Relaxed point defects in Cu2HgSnSe2S2 (C2)

Each is one defect in a periodic cell, named by the atoms that it adds and removes. Nearby atoms may have rearranged, and its site needn't be the most stable one. Unless it was free, the lattice is the bulk crystal's, which may come from another functional.

One interstitial S atom (Cu12Hg6S13Se12Sn6, charge -2), loosely relaxed in r2SCAN:
49
Lattice="3.6998 -8.5722 5.1185 3.6998 8.5722 5.1185 -5.1469 0 10.2438" pbc="T T T"
Sn -1.177 0.014 2.542
S 0.666 1.577 2.482
Cu 1.313 -2.933 3.724
Cu 1.118 3.036 4.084
Se -0.445 -1.465 4.519
Hg 3.536 5.711 5.069
Se 1.874 -4.393 5.592
Se 1.605 1.475 5.827
Cu -0.161 -0.09 6.502
S 4.38 -1.521 6.998
S 4.385 4.292 7.119
S -1.9 1.205 7.169
Sn 2.428 -2.873 7.592
Sn 2.434 2.948 7.736
S 0.461 -1.497 8.168
S 0.347 4.184 8.158
Cu -1.058 -3.104 8.476
Cu 5.038 -0.127 8.634
Cu -1.3 2.704 8.791
Se 3.283 1.311 9.51
Se 3.01 -4.133 9.76
Se -3.848 -0.052 10.197
Hg 0.991 0.105 10.241
Hg 1.104 5.617 10.249
Hg 1.039 -5.937 10.322
Se -0.952 -4.208 10.743
Se 5.179 -1.353 10.804
Se -0.932 1.694 10.995
Cu 3.924 2.569 11.457
Cu 3.492 -2.804 11.738
S 2.246 3.979 11.89
S 1.766 -1.42 12.245
Cu -2.599 0.363 12.179
Sn -0.175 -2.82 12.752
Sn -0.067 3.444 12.828
Sn -0.23 8.358 12.813
S 4.181 1.288 13.301
S -2.459 4.19 13.259
S -2.148 -1.492 13.357
S 0.417 5.799 13.747
Cu 2.357 0.037 13.884
Se 0.647 -4.314 14.645
Se 0.662 1.657 14.577
Hg -1.288 -6.147 15.119
Hg -1.372 0.141 15.271
Se 2.648 -1.441 15.773
Cu 0.898 -2.965 16.643
Cu 0.897 2.948 16.594
S 1.412 1.317 18.042

One interstitial S atom (Cu12Hg6S13Se12Sn6), relaxed in r2SCAN:
49
Lattice="3.6998 -8.5722 5.1185 3.6998 8.5722 5.1185 -5.1469 0 10.2438" pbc="T T T"
S 0.789 0.748 1.106
Cu 1.256 -2.839 3.691
Cu 1.457 3.103 4.075
Se -0.406 -1.263 4.489
Hg 3.698 -0.038 5.153
Hg 3.684 5.837 5.191
Se 1.49 -4.19 5.695
Se 1.629 1.496 5.827
Cu -0.17 -0.005 6.568
S 4.433 -1.537 7.149
S -1.851 1.396 7.175
S 4.429 4.277 7.161
Sn 2.427 -8.414 7.643
S 3.803 -6.314 7.656
Sn 2.442 -2.859 7.701
Sn 2.45 2.954 7.756
S 0.456 -1.487 8.187
S 0.425 4.238 8.292
Cu -1.152 -2.984 8.762
Cu 4.977 -0.112 8.823
Cu -1.275 2.818 8.845
Se -2.92 -1.517 9.542
Se 3.3 1.462 9.655
Se 3.161 -4.142 9.819
Hg 1.113 -5.833 10.18
Hg 1.204 -0.067 10.212
Hg 1.211 5.776 10.261
Se -0.957 -4.248 10.846
Se -0.879 1.47 10.837
Se 5.191 -1.396 10.876
Cu -2.386 -0.248 11.585
Cu 3.559 2.774 11.666
Cu 3.524 -2.849 11.827
S 1.889 4.205 12.227
S 1.828 -1.44 12.33
Sn -0.139 -8.518 12.828
Sn -0.108 -2.826 12.812
Sn -0.122 2.932 12.807
S 4.007 1.333 13.339
S -2.106 -1.527 13.379
S -2.062 4.315 13.382
Cu 2.341 -0.023 14.011
Se 0.688 -4.263 14.8
Se 0.631 1.501 14.789
Hg -1.623 -5.503 14.936
Se 2.741 -1.387 15.975
Cu 1.002 -2.901 16.793
Cu 0.947 2.875 16.755
S 1.455 1.304 18.325

One interstitial S atom (Cu12Hg6S13Se12Sn6, charge -1, atomic moments summing to 0.8 μB), loosely relaxed in r2SCAN:
49
Lattice="3.6998 -8.5722 5.1185 3.6998 8.5722 5.1185 -5.1469 0 10.2438" pbc="T T T"
S 0.635 1.494 2.138
Cu 1.29 -2.846 3.644
Cu 1.079 2.903 3.802
Se -0.468 -1.403 4.494
Hg 3.301 5.447 5.134
Se 1.765 -4.231 5.606
Se 1.565 1.508 5.724
Cu -0.136 -0.063 6.503
S 4.434 -1.507 7.044
S 4.418 4.259 7.123
S -1.884 1.212 7.227
Sn 2.439 -2.812 7.637
Sn 2.398 2.941 7.687
S 0.475 -1.453 8.193
S 0.348 4.218 8.166
Cu -1.026 -3.092 8.391
Cu 5.055 -0.07 8.662
Cu -1.319 2.768 8.787
Se 3.265 1.351 9.503
Se 3.036 -4.228 9.695
Se -3.677 -0.743 10.26
Hg 1.016 0.087 10.308
Hg 1.078 5.65 10.27
Hg 0.99 -5.915 10.394
Se -0.956 -4.156 10.753
Se 5.112 -1.341 10.782
Se -0.932 1.701 10.964
Cu 3.95 2.601 11.442
Cu 3.444 -2.873 11.666
S 2.25 3.983 11.872
Cu -2.559 0.331 12.044
S 1.791 -1.436 12.273
Sn -0.187 -2.781 12.773
Sn 6.123 -0.006 12.75
Sn -0.053 3.384 12.837
Sn -0.191 8.397 12.885
S -2.455 4.205 13.245
S 4.167 1.345 13.306
S -2.131 -1.431 13.404
S 0.494 5.835 13.709
Cu 2.368 0.059 13.887
Se 0.646 -4.28 14.682
Se 0.668 1.629 14.651
Hg -1.405 -5.923 15.23
Hg -1.375 0.14 15.379
Se 2.669 -1.356 15.82
Cu 0.982 -2.912 16.65
Cu 1.001 2.907 16.679
S 1.531 1.381 18.277
